Relaxed structures from a DFT study of the (31-43) twin boundary in hcp Ru

They can include metastable forms and reference structures, such as a clean host or a free molecule. Learned potentials proposed many of the starting structures, and made any amorphous part.

One form of the boundary (Ru80), relaxed in r2SCAN:
80
Lattice="5.0477 0 0 1.4262 9.0522 0 0 0 24.1901" pbc="T T T"
Ru 3.068 2.23 0.028
Ru 0.555 2.839 0.531
Ru 2.327 4.785 0.629
Ru 4.844 5.39 1.124
Ru 1.62 7.301 1.212
Ru 4.153 7.902 1.749
Ru 4.511 0.798 1.83
Ru 1.98 1.406 2.298
Ru 3.792 3.329 2.327
Ru 1.269 3.914 2.888
Ru 3.038 5.877 3.071
Ru 5.581 6.485 3.502
Ru 2.356 8.384 3.536
Ru 4.872 8.962 4.091
Ru 5.193 1.924 4.205
Ru 2.697 2.55 4.549
Ru 4.509 4.438 4.595
Ru 1.574 0.441 5.741
Ru 1.978 4.983 5.741
Ru 3.807 6.948 5.741
Ru 1.285 7.603 5.741
Ru 2.697 2.55 6.933
Ru 4.509 4.438 6.886
Ru 5.193 1.924 7.277
Ru 4.872 8.962 7.39
Ru 2.356 8.384 7.945
Ru 5.581 6.485 7.979
Ru 3.038 5.877 8.41
Ru 1.269 3.914 8.594
Ru 1.98 1.406 9.183
Ru 3.792 3.329 9.154
Ru 4.511 0.798 9.652
Ru 4.153 7.902 9.733
Ru 1.62 7.301 10.27
Ru 4.844 5.39 10.358
Ru 2.327 4.785 10.852
Ru 0.555 2.839 10.951
Ru 3.068 2.23 11.453
Ru 1.259 0.304 11.555
Ru 5.215 8.748 12.021
Ru 3.406 6.822 12.123
Ru 5.919 6.213 12.626
Ru 4.147 4.268 12.724
Ru 1.63 3.663 13.219
Ru 4.854 1.751 13.307
Ru 2.321 1.15 13.844
Ru 1.963 8.254 13.925
Ru 2.682 5.724 14.422
Ru 4.494 7.647 14.393
Ru 5.205 5.139 14.983
Ru 3.436 3.175 15.166
Ru 4.118 0.668 15.631
Ru 0.893 2.567 15.597
Ru 1.602 0.09 16.187
Ru 1.281 7.128 16.3
Ru 3.777 6.502 16.644
Ru 1.965 4.614 16.69
Ru 5.189 1.45 17.836
Ru 2.667 2.104 17.836
Ru 4.496 4.069 17.836
Ru 4.9 8.611 17.836
Ru 1.965 4.614 18.981
Ru 3.777 6.502 19.028
Ru 1.281 7.128 19.372
Ru 1.602 0.09 19.485
Ru 4.118 0.668 20.04
Ru 0.893 2.567 20.074
Ru 3.436 3.175 20.505
Ru 5.205 5.139 20.689
Ru 2.682 5.724 21.249
Ru 4.494 7.647 21.278
Ru 1.963 8.254 21.747
Ru 2.321 1.15 21.828
Ru 4.854 1.751 22.365
Ru 1.63 3.663 22.453
Ru 4.147 4.268 22.947
Ru 5.919 6.213 23.046
Ru 3.406 6.822 23.548
Ru 5.215 8.748 23.65
Ru 1.259 0.304 24.116

One form of the boundary (Ru80), relaxed in r2SCAN:
80
Lattice="5.0477 0 0 1.4262 9.0522 0 0 0 24.202" pbc="T T T"
Ru 2.312 5.076 0.057
Ru 4.84 5.684 0.559
Ru 1.598 7.617 0.661
Ru 4.122 8.224 1.149
Ru 4.501 1.097 1.258
Ru 1.977 1.704 1.742
Ru 3.781 3.637 1.852
Ru 1.25 4.242 2.338
Ru 3.026 6.185 2.404
Ru 5.544 6.784 2.903
Ru 2.329 8.71 3.029
Ru 3.414 0.246 3.574
Ru 5.216 2.171 3.61
Ru 2.702 2.753 4.103
Ru 4.493 4.758 4.135
Ru 1.957 5.345 4.672
Ru 3.797 7.206 4.909
Ru 1.262 7.819 5.174
Ru 1.552 0.758 5.498
Ru 0.908 3.316 5.871
Ru 4.118 1.515 5.963
Ru 3.493 3.99 6.284
Ru 5.46 5.964 6.962
Ru 4.675 8.477 6.979
Ru 2.223 8.059 7.449
Ru 2.986 5.666 7.938
Ru 1.355 3.615 8.147
Ru 1.984 1.099 8.548
Ru 3.872 2.939 8.538
Ru 4.48 0.484 9.103
Ru 4.129 7.587 9.264
Ru 1.612 6.983 9.734
Ru 4.9 5.058 9.756
Ru 2.393 4.501 10.322
Ru 0.566 2.529 10.398
Ru 3.076 1.936 10.88
Ru 1.293 0 10.952
Ru 5.234 8.453 11.476
Ru 3.422 6.52 11.602
Ru 5.94 5.907 12.076
Ru 4.162 3.976 12.158
Ru 1.634 3.368 12.66
Ru 4.876 1.436 12.762
Ru 2.352 0.828 13.25
Ru 1.973 7.956 13.359
Ru 4.497 7.349 13.843
Ru 2.693 5.415 13.953
Ru 5.224 4.81 14.439
Ru 3.448 2.867 14.505
Ru 0.93 2.268 15.004
Ru 4.145 0.342 15.13
Ru 1.258 6.881 15.711
Ru 3.06 8.806 15.675
Ru 1.981 4.294 16.236
Ru 3.772 6.299 16.204
Ru 4.517 3.707 16.773
Ru 2.677 1.846 17.01
Ru 5.212 1.234 17.275
Ru 4.922 8.294 17.599
Ru 5.566 5.736 17.972
Ru 2.356 7.537 18.064
Ru 2.981 5.062 18.385
Ru 1.799 0.575 19.08
Ru 1.014 3.088 19.063
Ru 4.251 0.994 19.55
Ru 3.488 3.386 20.039
Ru 5.119 5.437 20.248
Ru 2.602 6.113 20.639
Ru 4.49 7.954 20.649
Ru 1.994 8.569 21.204
Ru 2.345 1.465 21.365
Ru 4.862 2.069 21.835
Ru 1.574 3.994 21.857
Ru 4.081 4.551 22.423
Ru 5.908 6.523 22.499
Ru 3.397 7.116 22.981
Ru 3.755 0 23.053
Ru 1.24 0.599 23.577
Ru 3.052 2.532 23.703
Ru 0.534 3.145 24.177

One form of the boundary (Ru80), relaxed in r2SCAN:
80
Lattice="5.0477 0 0 1.4262 9.0522 0 0 0 24.1628" pbc="T T T"
Ru 1.987 1.288 0.265
Ru 3.774 3.239 0.363
Ru 1.244 3.845 0.87
Ru 3.045 5.767 0.955
Ru 5.575 6.376 1.431
Ru 2.349 8.303 1.553
Ru 5.213 1.792 2.107
Ru 4.877 8.899 2.05
Ru 2.689 2.395 2.599
Ru 4.495 4.338 2.757
Ru 1.982 4.929 3.257
Ru 3.797 6.845 3.337
Ru 1.301 7.417 3.802
Ru 1.644 0.379 3.865
Ru 4.175 0.989 4.408
Ru 0.898 2.825 4.488
Ru 3.346 3.434 4.888
Ru 5.166 5.483 5.168
Ru 4.596 8.026 5.515
Ru 2.699 6.04 5.869
Ru 2.058 8.532 6.007
Ru 1.344 4.006 6.701
Ru 1.986 1.514 6.84
Ru 3.883 3.5 7.194
Ru 4.453 0.957 7.54
Ru 4.059 7.96 7.821
Ru 1.611 7.352 8.221
Ru 4.888 5.515 8.301
Ru 2.357 4.905 8.844
Ru 0.588 2.891 8.907
Ru 3.084 2.319 9.372
Ru 1.269 0.403 9.452
Ru 5.208 8.864 9.952
Ru 3.402 6.921 10.11
Ru 5.926 6.318 10.602
Ru 4.164 4.373 10.658
Ru 1.636 3.777 11.156
Ru 4.862 1.85 11.278
Ru 2.332 1.241 11.754
Ru 1.957 8.371 11.839
Ru 4.487 7.765 12.346
Ru 2.7 5.814 12.444
Ru 3.429 3.285 13.037
Ru 5.23 5.208 12.952
Ru 0.899 2.676 13.512
Ru 4.125 0.749 13.635
Ru 1.597 0.153 14.132
Ru 1.261 7.261 14.189
Ru 3.785 6.657 14.68
Ru 1.979 4.714 14.838
Ru 4.492 4.124 15.338
Ru 2.677 2.207 15.419
Ru 5.173 1.635 15.883
Ru 4.83 8.674 15.946
Ru 2.299 8.064 16.489
Ru 5.576 6.227 16.569
Ru 3.128 5.618 16.969
Ru 1.308 3.569 17.25
Ru 1.878 1.026 17.596
Ru 3.775 3.012 17.95
Ru 4.416 0.52 18.089
Ru 5.129 5.046 18.783
Ru 4.488 7.538 18.922
Ru 2.591 5.552 19.275
Ru 2.021 8.095 19.622
Ru 2.415 1.092 19.902
Ru 4.863 1.701 20.302
Ru 1.586 3.537 20.382
Ru 4.117 4.148 20.926
Ru 5.886 6.161 20.988
Ru 3.39 6.734 21.453
Ru 5.205 8.65 21.534
Ru 1.266 0.188 22.033
Ru 3.072 2.131 22.191
Ru 0.548 2.735 22.683
Ru 2.31 4.679 22.74
Ru 4.838 5.276 23.237
Ru 1.612 7.202 23.36
Ru 4.142 7.811 23.835
Ru 4.517 0.681 23.92

One form of the boundary (Ru166), relaxed in r2SCAN:
166
Lattice="10.0955 0 0 -3.6215 9.0522 0 0 0 25.1688" pbc="T T T"
Ru 0.528 1.034 0.049
Ru 5.571 1.027 0.019
Ru 2.33 2.966 0.117
Ru 7.371 2.954 0.12
Ru -0.195 3.56 0.591
Ru 4.856 3.559 0.592
Ru 1.604 5.493 0.724
Ru 6.667 5.493 0.715
Ru -0.915 6.096 1.192
Ru 4.134 6.082 1.198
Ru 0.888 8.03 1.287
Ru 5.933 8.014 1.27
Ru -1.626 8.635 1.78
Ru 3.414 8.646 1.807
Ru 3.773 1.531 1.899
Ru 8.808 1.543 1.912
Ru 1.241 2.137 2.376
Ru 6.278 2.134 2.404
Ru 3.074 4.029 2.465
Ru 8.114 4.033 2.463
Ru 0.551 4.638 2.989
Ru 5.602 4.632 3.005
Ru 2.335 6.593 3.078
Ru 7.373 6.595 3.074
Ru -0.198 7.204 3.532
Ru 4.845 7.206 3.539
Ru 0.155 0.075 3.569
Ru 5.257 0.104 3.651
Ru 2.711 0.655 4.13
Ru 7.729 0.673 4.204
Ru -0.566 2.623 4.317
Ru 4.511 2.596 4.41
Ru 1.976 3.229 4.748
Ru 7.013 3.154 4.844
Ru -1.252 5.122 4.766
Ru 3.797 5.143 4.752
Ru 1.271 5.711 5.309
Ru 6.322 5.708 5.314
Ru -2.037 7.725 5.428
Ru 3.018 7.702 5.48
Ru 0.907 1.179 5.813
Ru 0.509 8.34 5.768
Ru 5.562 8.349 5.785
Ru 5.927 1.121 6.204
Ru 3.42 1.764 6.874
Ru 0.222 3.712 6.921
Ru 2.747 4.368 6.947
Ru 4.471 6.221 6.943
Ru 5.276 3.688 6.994
Ru 7.8 4.383 6.962
Ru -0.583 6.27 6.963
Ru 8.481 1.754 7.059
Ru 0.939 1.188 8.082
Ru 5.598 8.33 8.136
Ru 0.572 8.491 8.099
Ru 3.012 7.735 8.414
Ru -1.993 7.742 8.462
Ru 1.265 5.703 8.59
Ru 6.332 5.723 8.579
Ru 7.004 3.12 9.055
Ru 1.984 3.243 9.145
Ru 3.811 5.17 9.131
Ru -1.26 5.118 9.152
Ru -0.584 2.617 9.549
Ru 4.512 2.587 9.551
Ru 7.75 0.689 9.671
Ru 2.721 0.661 9.806
Ru 0.179 0.078 10.334
Ru 5.263 0.103 10.308
Ru -0.173 7.213 10.336
Ru 4.854 7.216 10.365
Ru 2.348 6.606 10.822
Ru 7.39 6.603 10.818
Ru 0.564 4.634 10.906
Ru 5.611 4.651 10.894
Ru 3.092 4.018 11.411
Ru 8.118 4.024 11.425
Ru 1.251 2.139 11.518
Ru 6.28 2.137 11.504
Ru 3.783 1.534 12.026
Ru 8.815 1.539 11.979
Ru -1.614 8.639 12.124
Ru 3.431 8.634 12.121
Ru 0.903 8.025 12.603
Ru 5.946 8.018 12.633
Ru -0.897 6.098 12.705
Ru 4.144 6.086 12.701
Ru 1.618 5.493 13.176
Ru 6.669 5.493 13.176
Ru -0.193 3.559 13.3
Ru 4.87 3.559 13.308
Ru 2.34 2.97 13.782
Ru 7.389 2.956 13.776
Ru 0.541 1.039 13.854
Ru 5.586 1.023 13.871
Ru 3.06 0.406 14.392
Ru 8.1 0.418 14.365
Ru -2.334 7.509 14.496
Ru 2.701 7.521 14.484
Ru -1.64 5.019 15.047
Ru 3.4 5.024 15.05
Ru 0.196 6.918 14.988
Ru 5.233 6.915 14.96
Ru 0.872 4.421 15.59
Ru 5.923 4.414 15.573
Ru -0.899 2.457 15.659
Ru 4.139 2.459 15.663
Ru 1.629 1.846 16.124
Ru 6.672 1.849 16.116
Ru 1.217 8.948 16.235
Ru 6.319 8.977 16.153
Ru 3.763 8.397 16.715
Ru -1.255 8.379 16.788
Ru 7.04 6.429 16.901
Ru 1.963 6.456 16.994
Ru 2.677 3.909 17.336
Ru 4.498 5.823 17.333
Ru 7.726 3.93 17.351
Ru -0.539 5.899 17.428
Ru 0.152 3.345 17.899
Ru 5.203 3.341 17.894
Ru 8.511 1.327 18.013
Ru 3.456 1.35 18.064
Ru 0.912 0.703 18.37
Ru 5.965 0.712 18.352
Ru 5.567 7.874 18.397
Ru 0.547 7.931 18.788
Ru 2.003 2.832 19.527
Ru 7.057 2.782 19.547
Ru -1.326 4.669 19.546
Ru 3.727 4.684 19.532
Ru 6.252 5.34 19.506
Ru 3.054 7.289 19.458
Ru 1.198 5.365 19.578
Ru -2.007 7.298 19.644
Ru 5.902 0.561 20.683
Ru 0.876 0.722 20.72
Ru 5.534 7.864 20.667
Ru 3.462 1.317 20.998
Ru 8.467 1.31 21.046
Ru 0.142 3.329 21.164
Ru 5.209 3.349 21.175
Ru -0.53 5.932 21.639
Ru 2.663 3.882 21.716
Ru 7.734 3.934 21.736
Ru 4.49 5.81 21.729
Ru 7.058 6.436 22.133
Ru 1.962 6.465 22.135
Ru -1.276 8.363 22.256
Ru 3.753 8.391 22.391
Ru 1.62 1.837 22.95
Ru 6.647 1.839 22.92
Ru 1.211 8.95 22.893
Ru 6.295 8.974 22.918
Ru -0.916 2.449 23.402
Ru 4.126 2.446 23.407
Ru 0.863 4.401 23.479
Ru 5.91 4.418 23.49
Ru -1.644 5.028 24.01
Ru 3.382 5.034 23.996
Ru 0.194 6.915 24.088
Ru 5.223 6.913 24.102
Ru -2.341 7.513 24.563
Ru 2.691 7.518 24.611
Ru 3.043 0.418 24.705
Ru 8.088 0.413 24.709

The cleaved cell (Ru80, net moment 1.3 μB), relaxed in r2SCAN with forces of up to 0.14 eV/Å left:
80
Lattice="5.0477 0 0 1.4262 9.0522 0 0 0 37.1901" pbc="T T F"
Ru 2.697 2.492 7.101
Ru 4.531 4.405 7.069
Ru 5.222 1.933 7.536
Ru 3.44 0.041 7.689
Ru 2.277 8.419 8.103
Ru 5.568 6.536 8.186
Ru 3.032 5.865 8.618
Ru 1.253 3.935 8.771
Ru 3.764 3.342 9.235
Ru 1.993 1.409 9.348
Ru 4.507 0.804 9.834
Ru 4.125 7.915 9.898
Ru 1.602 7.339 10.414
Ru 4.839 5.415 10.502
Ru 2.316 4.792 11.019
Ru 0.52 2.864 11.13
Ru 3.045 2.254 11.628
Ru 1.24 0.32 11.727
Ru 5.203 8.771 12.198
Ru 3.388 6.85 12.286
Ru 5.899 6.224 12.787
Ru 4.129 4.284 12.891
Ru 1.613 3.682 13.385
Ru 4.837 1.77 13.471
Ru 2.307 1.163 14.008
Ru 1.946 8.265 14.091
Ru 2.661 5.743 14.584
Ru 4.478 7.664 14.559
Ru 5.184 5.152 15.153
Ru 3.418 3.19 15.331
Ru 4.1 0.686 15.808
Ru 0.876 2.585 15.771
Ru 1.59 0.101 16.351
Ru 1.266 7.141 16.46
Ru 3.756 6.523 16.807
Ru 1.955 4.637 16.855
Ru 2.667 2.104 17.945
Ru 5.19 1.452 18.011
Ru 4.495 4.072 17.959
Ru 4.899 8.612 18.004
Ru 1.972 4.596 19.144
Ru 3.796 6.486 19.189
Ru 1.296 7.119 19.536
Ru 1.615 0.086 19.66
Ru 4.134 0.654 20.214
Ru 0.907 2.55 20.252
Ru 3.448 3.161 20.669
Ru 5.22 5.126 20.854
Ru 2.695 5.708 21.406
Ru 4.505 7.631 21.444
Ru 1.974 8.239 21.906
Ru 2.334 1.14 21.996
Ru 4.867 1.742 22.54
Ru 1.645 3.65 22.614
Ru 4.159 4.246 23.106
Ru 5.938 6.193 23.213
Ru 3.423 6.806 23.717
Ru 5.234 8.738 23.806
Ru 1.28 0.294 24.288
Ru 3.073 2.218 24.398
Ru 0.555 2.832 24.886
Ru 2.357 4.754 24.98
Ru 4.873 5.36 25.468
Ru 1.627 7.3 25.557
Ru 4.15 7.912 26.057
Ru 4.527 0.788 26.169
Ru 2.001 1.405 26.683
Ru 3.812 3.323 26.763
Ru 1.289 3.903 27.285
Ru 3.094 5.846 27.355
Ru 5.628 6.454 27.833
Ru 2.351 8.388 27.951
Ru 4.887 8.977 28.416
Ru 5.242 1.853 28.568
Ru 2.73 2.522 28.997
Ru 4.485 4.408 29.076
Ru 2.022 5.081 29.495
Ru 3.807 6.973 29.648
Ru 1.691 0.392 30.121
Ru 1.285 7.536 30.086

The cleaved cell (Ru80, net moment 1.4 μB), relaxed in r2SCAN:
80
Lattice="5.0477 0 0 1.4262 9.0522 0 0 0 37.1901" pbc="T T F"
Ru 4.905 8.982 6.848
Ru 2.404 8.425 7.269
Ru 5.646 6.547 7.403
Ru 3.085 5.905 7.83
Ru 1.336 3.992 7.974
Ru 3.81 3.352 8.39
Ru 2.066 1.448 8.47
Ru 4.569 0.829 8.922
Ru 4.232 7.929 9.069
Ru 1.69 7.34 9.527
Ru 4.936 5.393 9.632
Ru 2.406 4.785 10.115
Ru 0.59 2.862 10.214
Ru 3.121 2.266 10.706
Ru 1.322 0.341 10.841
Ru 5.282 8.777 11.316
Ru 3.459 6.846 11.43
Ru 5.977 6.228 11.918
Ru 4.198 4.284 12.017
Ru 1.685 3.684 12.508
Ru 4.907 1.778 12.585
Ru 2.375 1.172 13.125
Ru 2.022 8.274 13.207
Ru 2.739 5.741 13.709
Ru 4.555 7.668 13.678
Ru 5.264 5.161 14.263
Ru 3.49 3.199 14.449
Ru 4.169 0.692 14.916
Ru 0.95 2.585 14.879
Ru 1.655 0.112 15.464
Ru 1.338 7.145 15.589
Ru 3.839 6.514 15.931
Ru 2.015 4.635 15.979
Ru 5.237 1.458 17.12
Ru 2.714 2.112 17.114
Ru 4.54 4.076 17.134
Ru 4.947 8.623 17.117
Ru 2.01 4.62 18.266
Ru 3.818 6.512 18.309
Ru 1.326 7.137 18.651
Ru 1.649 0.101 18.774
Ru 4.165 0.674 19.327
Ru 0.939 2.576 19.359
Ru 3.483 3.183 19.789
Ru 5.248 5.148 19.971
Ru 2.721 5.73 20.535
Ru 4.538 7.652 20.562
Ru 2.006 8.258 21.023
Ru 2.364 1.158 21.113
Ru 4.896 1.764 21.648
Ru 1.674 3.67 21.735
Ru 4.187 4.272 22.222
Ru 5.963 6.219 22.335
Ru 3.449 6.833 22.834
Ru 5.26 8.759 22.92
Ru 1.306 0.31 23.399
Ru 3.111 2.248 23.512
Ru 0.586 2.848 24.009
Ru 2.38 4.777 24.095
Ru 4.906 5.389 24.595
Ru 1.657 7.324 24.694
Ru 4.18 7.924 25.179
Ru 4.556 0.802 25.266
Ru 2.029 1.407 25.75
Ru 3.836 3.345 25.874
Ru 1.309 3.962 26.361
Ru 3.108 5.887 26.478
Ru 5.623 6.483 26.976
Ru 2.395 8.411 27.081
Ru 4.927 9.016 27.557
Ru 5.302 1.904 27.659
Ru 2.795 2.493 28.117
Ru 4.552 4.45 28.274
Ru 2.05 5.073 28.721
Ru 3.799 6.977 28.798
Ru 1.322 7.613 29.219
Ru 1.648 0.471 29.362
Ru 4.208 1.116 29.786
Ru 0.967 2.994 29.917
Ru 3.46 3.547 30.342
